Relaxed structures from a DFT study of randomly placed S atoms on Al sites in RuAl (Pm-3m); 6.1 per 100 lattice sites, or 12% of the Al sites

They can include metastable forms, forms that only their symmetry keeps from distorting, and reference structures, such as a clean host or a free molecule. Many lattices were held, and may come from another functional. Learned potentials proposed many of the starting structures, and made any amorphous part.

A periodic cell (93 Al, 106 Ru and 13 S atoms), relaxed in PBEsol with the lattice free:
212
Lattice="0.0239 -11.8568 5.9511 2.927 -5.9265 -11.8865 14.8823 2.963 3.0334" pbc="T T T"
S 4.472 -7.438 -10.247
Ru 5.895 -8.857 -9.028
Ru 3.039 -6.032 -9.03
Ru 2.996 -8.88 -8.929
Ru 5.878 -5.979 -8.907
Ru 8.926 -5.897 -8.886
Ru 11.852 -5.929 -8.877
Al 4.477 -10.29 -7.454
Al 4.417 -4.442 -7.457
Al 7.402 -4.422 -7.503
S 4.342 -13.292 -7.369
Al 10.399 -10.282 -7.364
Al 7.424 -7.397 -7.418
Al 10.374 -7.409 -7.391
Al 13.368 -7.406 -7.372
Al 10.353 -4.426 -7.368
Al 13.369 -4.448 -7.369
Al 7.445 -10.41 -7.296
Al 4.441 -7.407 -7.32
Al 16.255 -4.522 -7.35
Ru 3.09 -14.703 -6.079
Ru 5.817 -11.945 -6.067
Ru 11.754 -11.993 -5.977
Ru 2.988 -11.864 -5.99
Ru 5.931 -8.889 -5.951
Ru 2.955 -5.925 -5.959
Ru 2.919 -2.949 -6.008
Ru 5.888 -2.938 -5.965
Ru 14.925 -2.875 -5.956
Ru 2.936 -8.9 -5.926
Ru 8.902 -8.872 -5.924
Ru 11.892 -8.907 -5.873
Ru 14.874 -8.892 -5.893
Ru 11.863 -5.929 -5.907
Ru 14.852 -5.933 -5.854
Ru 5.996 -5.836 -5.863
Ru 8.856 -5.841 -5.864
Ru 11.868 -2.956 -5.889
Ru 6.093 -14.725 -5.841
Ru 8.758 -11.98 -5.693
Ru 8.687 -2.974 -5.654
Al 7.424 -16.403 -4.467
Al 4.541 -16.21 -4.465
Al 4.451 -10.379 -4.459
Al 10.387 -10.377 -4.515
S 7.393 -4.634 -4.458
Al 1.452 -4.436 -4.466
Al 4.354 -4.412 -4.482
Al 10.449 -1.483 -4.494
Al 4.349 -13.35 -4.368
S 7.347 -13.393 -4.379
Al 13.355 -13.337 -4.39
Al 13.355 -10.387 -4.392
Al 16.266 -10.373 -4.405
Al 7.424 -10.281 -4.41
Al 7.424 -7.502 -4.419
Al 4.446 -7.396 -4.45
Al 10.386 -7.403 -4.408
Al 13.347 -7.428 -4.402
Al 16.363 -7.415 -4.406
Al 10.482 -4.432 -4.386
Al 13.362 -4.441 -4.415
Al 16.352 -4.44 -4.411
Al 13.319 -1.448 -4.411
Al 10.491 -13.349 -4.333
Al 16.324 -1.504 -4.321
Ru 6.182 -2.985 -3.17
Ru 2.819 -14.972 -3.124
Ru 8.822 -14.729 -3.108
Ru 6.042 -11.935 -3.093
Ru 5.96 -14.797 -2.994
Ru 2.971 -11.864 -2.953
Ru 2.954 -8.894 -2.968
Ru 2.952 -5.915 -2.982
Ru 5.981 -5.855 -2.984
Ru 8.83 -5.825 -2.998
Ru 2.989 -2.933 -2.959
Ru 11.865 -14.85 -2.93
Ru 14.893 -14.76 -2.876
Ru 11.869 -11.823 -2.899
Ru 5.915 -8.886 -2.943
Ru 8.946 -8.904 -2.883
Ru 14.836 -8.884 -2.923
Ru 11.898 -5.945 -2.925
Ru 14.849 -5.934 -2.915
Ru 14.834 -2.976 -2.938
Ru 11.874 -2.894 -2.872
Ru 17.709 -14.625 -2.781
Ru 14.983 -11.936 -2.836
Ru 9.027 -11.741 -2.794
Ru 11.792 -8.983 -2.827
Ru 9.042 -2.893 -2.803
Al 1.459 -10.365 -1.587
Al 4.43 -7.387 -1.553
Al 4.489 -4.426 -1.585
Al 1.485 -1.425 -1.587
Al 7.433 -13.355 -1.487
Al 4.43 -13.342 -1.507
Al 4.424 -10.364 -1.476
Al 7.303 -10.376 -1.466
S 10.412 -10.342 -1.483
Al 1.489 -7.416 -1.479
Al 7.407 -7.386 -1.458
Al 1.498 -4.43 -1.468
Al 4.453 -1.483 -1.492
Al 10.333 -13.478 -1.427
S 16.21 -13.355 -1.401
Al 13.255 -13.328 -1.433
Al 13.467 -10.385 -1.436
Al 16.355 -10.275 -1.442
Al 13.352 -7.434 -1.415
Al 16.334 -7.423 -1.42
Al 10.399 -7.315 -1.446
Al 7.438 -4.453 -1.355
Al 10.428 -4.546 -1.426
Al 13.362 -4.437 -1.421
Al 16.339 -4.438 -1.428
S 10.425 -1.702 -1.41
Al 7.345 -1.529 -1.401
Al 13.467 -1.456 -1.409
Ru 9.124 -0.062 -0.221
Ru 11.728 -11.76 -0.06
Ru 8.983 -9.013 -0.065
Ru 5.951 -11.913 0.025
Ru 14.863 -11.896 0.031
Ru 2.877 -11.755 0.043
Ru 5.876 -8.814 0.036
Ru 3.007 -5.924 -0.029
Ru 8.912 -5.943 0.042
Ru 5.94 -3.041 0.048
Ru 8.969 -2.918 0.03
Ru 11.844 -2.858 0.004
Ru 5.959 0.002 -0.025
Ru 8.831 -11.933 0.058
Ru 11.83 -8.939 0.055
Ru 14.827 -8.912 0.091
Ru 11.904 -5.931 0.08
Ru 14.845 -5.923 0.059
Ru 3.083 -3.042 0.067
Ru 14.864 -2.965 0.074
Ru 2.857 -0.139 0.098
Ru 11.927 0.045 0.085
Ru 14.89 0.013 0.115
Ru 2.989 -8.869 0.2
Ru 5.772 -5.928 0.286
S 7.333 -13.169 1.405
S 1.37 -10.49 1.398
Al 7.517 -7.423 1.435
Al 1.461 -7.296 1.392
S 4.451 -4.275 1.435
Al 1.481 -13.431 1.477
Al 4.338 -13.336 1.462
Al 4.53 -10.443 1.5
Al 13.299 -10.418 1.548
Al 16.344 -10.381 1.524
Al 7.401 -10.268 1.491
S 4.424 -7.57 1.468
Al 10.406 -7.447 1.547
Al 1.446 -4.535 1.48
Al 10.426 -4.439 1.542
Al 7.46 -1.478 1.506
Al 4.587 -1.394 1.511
Al 10.307 -10.415 1.608
Al 13.357 -7.447 1.563
Al 7.533 -4.467 1.557
Al 13.4 -4.447 1.551
Al 10.432 -1.46 1.624
Al 13.421 -1.464 1.574
Al 10.437 1.467 1.642
Al 13.442 1.518 1.59
Ru 3.295 -5.849 2.771
Ru 8.752 -12.012 2.854
Ru 5.934 -11.946 2.921
Ru 2.905 -11.705 2.922
Ru 5.85 -8.799 2.905
Ru 5.865 -3.097 2.925
Ru 14.821 -11.84 3.007
Ru 11.926 -5.928 3.01
Ru 8.936 -2.959 3.016
Ru 11.934 -2.971 3.034
Ru 14.866 -2.942 3.026
Ru 11.953 0.002 3.036
Ru 11.781 -9.028 3.123
Ru 14.893 -8.862 3.073
Ru 8.791 -8.82 3.083
Ru 2.921 -8.648 3.129
Ru 0.156 -6.029 3.064
Ru 8.942 -5.968 3.05
Ru 14.951 -5.997 3.073
Ru 15.073 0.193 3.146
Ru 11.646 -11.901 3.24
Ru 6.151 -6.02 3.205
Al 7.41 -10.499 4.4
Al 4.479 -10.361 4.467
Al 13.493 -10.385 4.549
Al 4.522 -7.366 4.492
S 7.553 -7.394 4.463
Al 13.304 -7.41 4.501
Al 10.515 -7.34 4.511
Al 13.434 -4.467 4.535
Al 10.428 -4.449 4.517
Al 13.438 -1.469 4.53
Al 1.555 -10.436 4.578
S 10.669 -10.324 4.765
Ru 6.173 -8.8 5.811
Ru 9.066 -9.03 5.861
Ru 15.078 -6.004 5.915
Ru 11.93 -8.917 6.029
Ru 14.926 -8.82 5.96
Ru 11.916 -5.928 6.031
Al 7.509 -10.4 7.4
Al 13.468 -7.356 7.405

A periodic cell (93 Al, 106 Ru and 13 S atoms), relaxed in PBEsol with the lattice free:
212
Lattice="-2.999 5.9299 -11.8687 2.9588 -11.9108 -5.9499 -14.8518 -2.9722 -0.0395" pbc="T T T"
Al -13.332 -7.475 -16.525
Al -7.368 -7.34 -16.468
Al -4.469 -7.465 -16.356
Al -10.384 -7.459 -16.338
Al -1.506 -4.492 -16.337
Al -4.507 -4.559 -16.241
Al -7.398 -4.417 -16.212
Ru -11.946 -8.907 -14.888
Ru -14.801 -6.057 -14.857
Ru -2.979 -6 -14.893
Ru -14.906 -3.011 -14.916
Ru -2.992 -2.992 -14.908
Ru -6.009 -6.051 -14.798
Ru -11.986 -6.036 -14.798
Ru -8.854 -5.988 -14.831
Ru 0.046 -5.925 -14.819
Ru -8.983 -2.974 -14.836
Ru -11.842 -2.919 -14.825
Ru -5.77 -2.704 -14.808
Ru -8.779 -8.831 -14.702
S -13.496 -7.555 -13.475
Al -10.424 -7.453 -13.473
Al -13.399 -10.539 -13.437
Al -10.425 -10.397 -13.399
Al -4.386 -7.468 -13.387
Al -1.5 -7.461 -13.369
S -7.428 -7.324 -13.373
Al -10.409 -4.597 -13.377
Al -4.459 -4.563 -13.386
Al -1.613 -4.5 -13.381
Al -13.37 -4.406 -13.396
Al -7.428 -4.345 -13.375
Al -13.486 -1.602 -13.39
S -10.508 -1.639 -13.419
Al -16.382 -1.537 -13.412
Al -7.473 -1.525 -13.364
Al -1.419 -1.54 -13.396
Al -4.429 1.558 -13.401
S -7.484 1.528 -13.273
S -4.448 -1.519 -13.15
Ru -12.05 -8.815 -12.048
Ru -6.106 -8.836 -12.029
Ru -14.741 -6.065 -12.026
Ru -8.841 -6.057 -11.958
Ru -6.003 -5.989 -11.951
Ru -9.006 -2.869 -11.973
Ru -3.047 -2.936 -11.978
Ru -5.91 -0.064 -11.977
Ru -3.03 -0.076 -11.955
Ru -14.74 0.055 -12.011
Ru -14.711 2.901 -11.992
Ru -6.035 2.869 -12
Ru -3.039 -8.947 -11.866
Ru -0.041 -8.948 -11.872
Ru -0.006 -5.952 -11.938
Ru -14.892 -3.014 -11.899
Ru -11.861 -2.986 -11.946
Ru -5.916 -2.944 -11.931
Ru -11.673 -0.148 -11.942
Ru -8.845 0.193 -11.869
Ru -17.842 2.947 -11.899
Ru -8.894 2.945 -11.868
Ru -2.991 2.943 -11.884
Ru -11.757 -6.056 -11.783
Ru -2.993 -5.98 -11.848
Ru -9.128 -8.812 -11.742
Ru -11.741 2.838 -11.653
Al -13.39 -10.414 -10.452
Al -7.445 -10.418 -10.511
Al -4.489 -10.45 -10.488
Al -16.342 -1.484 -10.465
Al -13.358 -1.489 -10.452
Al -16.325 1.464 -10.461
Al -10.441 -10.517 -10.446
Al -4.501 -7.5 -10.379
Al -1.525 -7.476 -10.387
S -10.445 -7.377 -10.359
Al -13.374 -4.497 -10.445
Al -7.45 -4.481 -10.434
Al -4.487 -4.481 -10.424
Al -1.486 -4.486 -10.418
Al -10.396 -4.381 -10.425
Al -7.433 -1.499 -10.41
Al -1.507 -1.54 -10.425
S -10.315 1.409 -10.391
Al -4.468 1.453 -10.418
Al -4.472 4.433 -10.421
Al -7.347 -7.464 -10.316
Al -13.481 -7.446 -10.348
Al -10.389 -1.58 -10.314
Al -4.469 -1.507 -10.299
Al -13.43 1.496 -10.346
Al -7.325 1.489 -10.301
Ru -11.79 -8.84 -9.091
Ru -9.028 -6.055 -9.051
Ru -11.803 0.133 -9.051
Ru -11.919 -11.891 -8.967
Ru -11.866 -5.986 -8.962
Ru -14.869 -2.988 -8.969
Ru -14.842 -0.022 -8.972
Ru -8.942 0.032 -8.973
Ru -9.03 2.907 -9.017
Ru -8.847 -11.863 -8.909
Ru -0.084 -8.976 -8.858
Ru -8.918 -8.944 -8.923
Ru -5.951 -5.962 -8.922
Ru -3.016 -5.986 -8.917
Ru -0.019 -5.993 -8.909
Ru -11.925 -2.983 -8.936
Ru -8.899 -3.009 -8.925
Ru -5.975 -3.017 -8.918
Ru -2.967 -3.033 -8.934
Ru -0.034 -2.976 -8.906
Ru -5.956 -0.02 -8.902
Ru -2.963 -0.006 -8.923
Ru -5.931 2.967 -8.915
Ru -2.994 2.957 -8.933
Ru -5.863 -11.866 -8.842
Ru -5.985 -9.058 -8.827
Ru -3.036 -9.252 -8.638
S -7.731 -10.311 -7.566
Al -10.375 -13.383 -7.476
Al -10.516 -10.419 -7.477
Al -13.392 -7.482 -7.482
Al -7.438 -7.367 -7.452
Al -1.553 -7.395 -7.519
Al -13.39 -4.472 -7.462
Al -10.425 -4.476 -7.46
Al -13.374 -1.467 -7.487
Al -10.412 -1.491 -7.459
Al -4.462 -1.521 -7.533
S -4.663 -10.46 -7.393
S -1.243 -10.414 -7.442
Al 1.578 -10.428 -7.439
Al -10.41 -7.456 -7.358
Al -4.466 -7.381 -7.396
Al 1.46 -7.445 -7.432
Al -7.446 -4.479 -7.429
Al -4.472 -4.47 -7.409
Al -1.518 -4.505 -7.407
Al -7.442 -1.507 -7.434
Al -1.522 -1.496 -7.425
Al -7.456 1.493 -7.434
Al -4.465 1.467 -7.416
Al -1.522 1.473 -7.427
Al -10.432 1.407 -7.348
Ru -2.965 -11.634 -6.216
Ru -11.89 -11.914 -5.985
Ru -5.829 -11.888 -5.954
Ru -0.052 -11.854 -5.994
Ru -8.787 -11.842 -6.022
Ru -8.848 -8.989 -6.004
Ru -5.866 -9.029 -6.004
Ru -0.15 -8.961 -5.964
Ru -11.911 -8.938 -5.988
Ru -11.942 -5.979 -5.981
Ru -8.939 -5.96 -5.967
Ru -14.887 -2.96 -6.005
Ru -11.915 -2.955 -5.983
Ru -8.922 -2.99 -5.956
Ru -0.027 -3.018 -5.968
Ru -14.88 -0.001 -5.994
Ru -11.919 0.001 -5.969
Ru -8.916 -0.007 -5.954
Ru -0.076 -6.056 -5.854
Ru -5.984 -5.953 -5.936
Ru -3.031 -2.946 -5.927
Ru -5.933 -0.062 -5.938
Ru -2.95 -8.818 -5.777
Ru -2.934 -6.003 -5.815
Ru -5.902 -2.905 -5.825
Ru -3.069 -0.095 -5.84
S -1.44 -7.495 -4.628
Al -7.461 -7.439 -4.562
Al -10.443 -4.472 -4.593
S -4.473 -1.493 -4.6
Al -10.38 -10.43 -4.509
Al -13.441 -7.497 -4.501
Al -10.412 -7.445 -4.493
Al -13.395 -4.453 -4.525
Al -4.526 -4.546 -4.545
Al -13.397 -1.481 -4.494
Al -10.413 -1.485 -4.478
Al -1.403 -1.479 -4.469
Al -1.516 1.484 -4.456
Al -4.503 1.556 -4.513
Al -7.392 -10.453 -4.398
Al 1.564 -7.485 -4.448
Al -4.582 -7.4 -4.412
Al -7.479 -4.478 -4.433
Al -1.554 -4.379 -4.431
Al -7.57 -1.544 -4.431
Ru -5.849 -0.237 -3.151
Ru -3.125 -2.798 -3.107
Ru -0.302 -6.156 -2.975
Ru -11.92 -5.942 -3.018
Ru -14.854 -2.964 -3.023
Ru -11.868 -2.995 -2.979
Ru -0.011 -2.998 -2.999
Ru -9.064 -5.897 -2.864
Ru -5.853 -3.137 -2.877
Ru -9.022 -3.035 -2.883
Ru -3.064 0.079 -2.916
Ru -6.151 -6.07 -2.829
Ru -3.212 -5.715 -2.845
S -10.642 -4.506 -1.756
Al -13.465 -4.461 -1.533
Al -7.488 -4.392 -1.522
Al -7.404 -1.59 -1.51
Al -10.306 -1.453 -1.459
Al -1.505 -1.481 -1.512
Al -4.476 -1.46 -1.418

A periodic cell (93 Al, 106 Ru and 13 S atoms), relaxed in PBEsol with the lattice free:
212
Lattice="0.0078 -5.9695 11.9122 -8.9218 8.8791 5.9129 -11.8775 -8.8695 -2.9434" pbc="T T T"
Al -13.391 -7.499 -1.541
Al -10.512 -7.367 -1.364
Ru -8.837 -6.003 -0.074
Ru -5.795 -3.09 -0.086
Ru -8.791 -2.883 -0.072
Ru -12.031 -5.935 0.037
Ru -11.976 -8.867 0.103
Ru -14.877 -6.034 0.094
Al -10.388 -4.458 1.449
Al -10.386 -1.503 1.442
Al -1.485 -1.453 1.426
Al -10.32 -7.408 1.506
S -13.286 -7.307 1.487
Al -16.324 -4.351 1.491
Al -7.4 -4.446 1.472
Al -13.384 -1.476 1.48
Al -4.442 -1.497 1.51
Al -13.393 -4.381 1.585
Al -4.441 -4.439 1.607
Al -7.389 -1.493 1.576
Ru -12.001 -8.91 2.907
Ru -14.856 -6.069 2.905
Ru -11.951 -6.019 2.917
Ru -8.902 -2.987 2.94
Ru -11.875 -0.004 2.948
Ru -8.907 0.016 2.938
Ru -8.958 3.042 2.899
Ru -8.923 -8.908 3.025
Ru -8.924 -5.907 2.977
Ru -5.937 -5.919 3.003
Ru -17.838 -2.958 2.979
Ru -11.863 -2.961 2.954
Ru -14.855 -2.945 2.976
Ru -5.87 -2.904 3.042
Ru -5.83 0.006 3.042
Ru -2.97 0.012 2.999
Ru -5.904 2.887 2.997
Ru -2.95 -2.831 3.141
Ru -14.926 0.12 3.056
Ru -17.765 0.162 3.065
Al -16.333 -4.469 4.448
Al -13.368 -4.461 4.44
Al -4.407 -4.532 4.407
Al -10.413 -4.447 4.449
Al -7.52 -1.463 4.445
Al -13.259 1.4 4.436
Al -10.405 1.501 4.443
Al -7.527 1.477 4.444
S -4.532 1.598 4.4
Al -7.437 4.428 4.431
Al -10.417 -10.397 4.501
Al -13.384 -7.45 4.54
Al -10.41 -7.423 4.458
Al -7.41 -7.387 4.488
Al -7.408 -4.438 4.472
Al -16.349 -1.574 4.465
S -1.381 -1.561 4.478
Al -13.364 -1.469 4.455
Al -10.394 -1.478 4.451
S -4.566 -1.527 4.45
Al -19.316 -1.442 4.464
S -13.38 4.306 4.549
Al -10.331 4.468 4.546
Al -13.37 -10.389 4.576
S -16.322 1.298 4.623
Ru -5.832 -0.017 5.841
Ru -14.912 2.883 5.816
Ru -14.844 -5.929 5.945
Ru -11.88 -5.936 5.933
Ru -8.911 -5.925 5.937
Ru -17.841 -2.974 5.95
Ru -14.842 -2.973 5.947
Ru -11.889 -2.971 5.934
Ru -8.899 -2.965 5.935
Ru -5.821 -2.907 5.896
Ru -0.066 -2.915 5.91
Ru -2.961 -0.088 5.873
Ru -17.798 0.024 5.91
Ru -14.896 0.026 5.928
Ru -5.864 2.868 5.86
Ru -11.98 3.042 5.868
Ru -8.915 2.963 5.947
Ru -14.843 -8.916 6.004
Ru -11.871 -8.913 5.963
Ru -8.905 -8.904 5.958
Ru -2.989 -2.998 5.984
Ru -11.873 -0.001 5.968
Ru -8.911 -0.005 5.953
Ru -11.91 5.913 5.977
Ru -8.897 5.935 5.964
Ru -11.775 -12.003 6.126
Ru -5.838 -5.8 6.091
S -4.465 -4.28 7.262
Al -13.365 -10.425 7.355
Al -10.391 -7.406 7.432
Al -7.424 -7.393 7.353
Al -13.36 -4.456 7.438
Al -7.527 -4.469 7.44
Al -16.34 -4.447 7.437
Al -10.399 -4.444 7.423
Al -19.225 -1.484 7.437
Al -16.331 -1.5 7.445
Al -13.365 -1.504 7.443
Al -10.402 -1.505 7.437
Al -7.397 -1.502 7.406
Al -13.384 1.477 7.423
Al -10.391 1.478 7.423
Al -7.399 1.466 7.402
Al -7.42 4.42 7.417
Al -10.399 -10.288 7.474
Al -4.551 -7.515 7.458
Al -16.324 -7.418 7.452
Al -13.359 -7.413 7.46
Al -1.372 -4.387 7.468
Al -4.432 -1.402 7.492
Al -4.443 1.433 7.488
Al -16.341 1.453 7.544
Al -10.41 4.453 7.452
Ru -9.059 -11.946 8.845
Ru -5.856 -3.119 8.785
Ru -17.818 -5.945 8.939
Ru -14.864 -5.935 8.928
Ru -11.853 -5.928 8.912
Ru -3.018 -3.133 8.86
Ru -17.829 -2.984 8.943
Ru -14.849 -2.985 8.942
Ru -11.882 -2.986 8.946
Ru -8.901 -2.984 8.926
Ru -14.833 -0.024 8.944
Ru -11.898 -0.004 8.936
Ru -8.883 -0.023 8.891
Ru -5.951 -0.039 8.911
Ru -11.874 2.939 8.905
Ru -5.942 2.938 8.898
Ru -8.901 2.958 8.913
Ru -14.796 -8.972 8.978
Ru -11.93 -8.938 8.979
Ru -8.9 -8.858 8.96
Ru -2.934 -6.18 8.969
Ru -8.854 -6.001 8.988
Ru -5.891 -6.027 9.035
Ru -8.994 5.997 8.961
Ru -11.964 -11.775 9.063
Ru -6.096 -8.811 9.069
S -13.316 -10.286 10.313
S -7.569 -7.374 10.33
Al -19.315 -4.484 10.325
Al -10.392 -1.471 10.333
Al -10.395 1.434 10.333
Al -7.513 -10.45 10.382
Al -16.322 -7.436 10.435
Al -10.497 -7.438 10.438
Al -13.37 -7.322 10.409
S -4.422 -7.332 10.424
Al -16.349 -4.482 10.446
Al -13.359 -4.465 10.433
Al -10.384 -4.463 10.435
Al -1.574 -4.497 10.429
Al -7.412 -4.395 10.396
Al -4.457 -1.556 10.393
Al -16.343 -1.515 10.419
Al -13.329 -1.485 10.439
Al -7.413 -1.518 10.391
Al -7.428 1.456 10.398
Al -10.408 4.322 10.414
Al -7.44 4.421 10.389
Al -10.293 -10.394 10.455
Al -4.458 -4.423 10.482
Al -13.344 1.475 10.452
Ru -14.766 -9.049 11.81
Ru -11.934 -9.02 11.842
Ru -5.954 -6.146 11.825
Ru -8.818 -6.006 11.843
Ru -3.043 -6.035 11.841
Ru -14.862 -5.971 11.935
Ru -11.879 -5.944 11.916
Ru -17.868 -3.017 11.933
Ru -14.835 -2.97 11.898
Ru -5.957 -3.031 11.886
Ru -14.854 -0.003 11.879
Ru -8.906 -0.032 11.892
Ru -5.911 -0.041 11.856
Ru -8.988 2.84 11.947
Ru -17.936 -5.879 12.047
Ru -11.823 -2.904 11.966
Ru -8.955 -2.926 11.951
Ru -2.915 -2.945 11.995
Ru -11.894 2.956 12.066
Ru -11.68 -0.002 12.195
S -19.245 -4.473 13.342
Al -4.464 -4.52 13.305
Al -16.232 -4.42 13.349
S -10.346 -1.705 13.33
Al -13.468 -1.458 13.345
Al -16.337 -7.419 13.418
Al -10.384 -4.572 13.379
Al -13.352 -4.454 13.406
Al -7.413 -4.499 13.381
Al -4.545 -1.552 13.382
Al -16.354 -1.509 13.389
Al -7.345 -1.498 13.373
Al -7.337 1.422 13.369
S -10.339 1.625 13.356
Ru -9.193 -0.057 14.663
Ru -20.662 -5.832 14.751
Ru -11.835 -2.831 14.838
Ru -8.963 2.838 14.822
Ru -5.939 -0.04 14.865
Ru -14.737 -2.871 14.954
Ru -12.158 -0.079 15.124
Al -7.45 1.317 16.327
Al -10.325 1.388 16.443
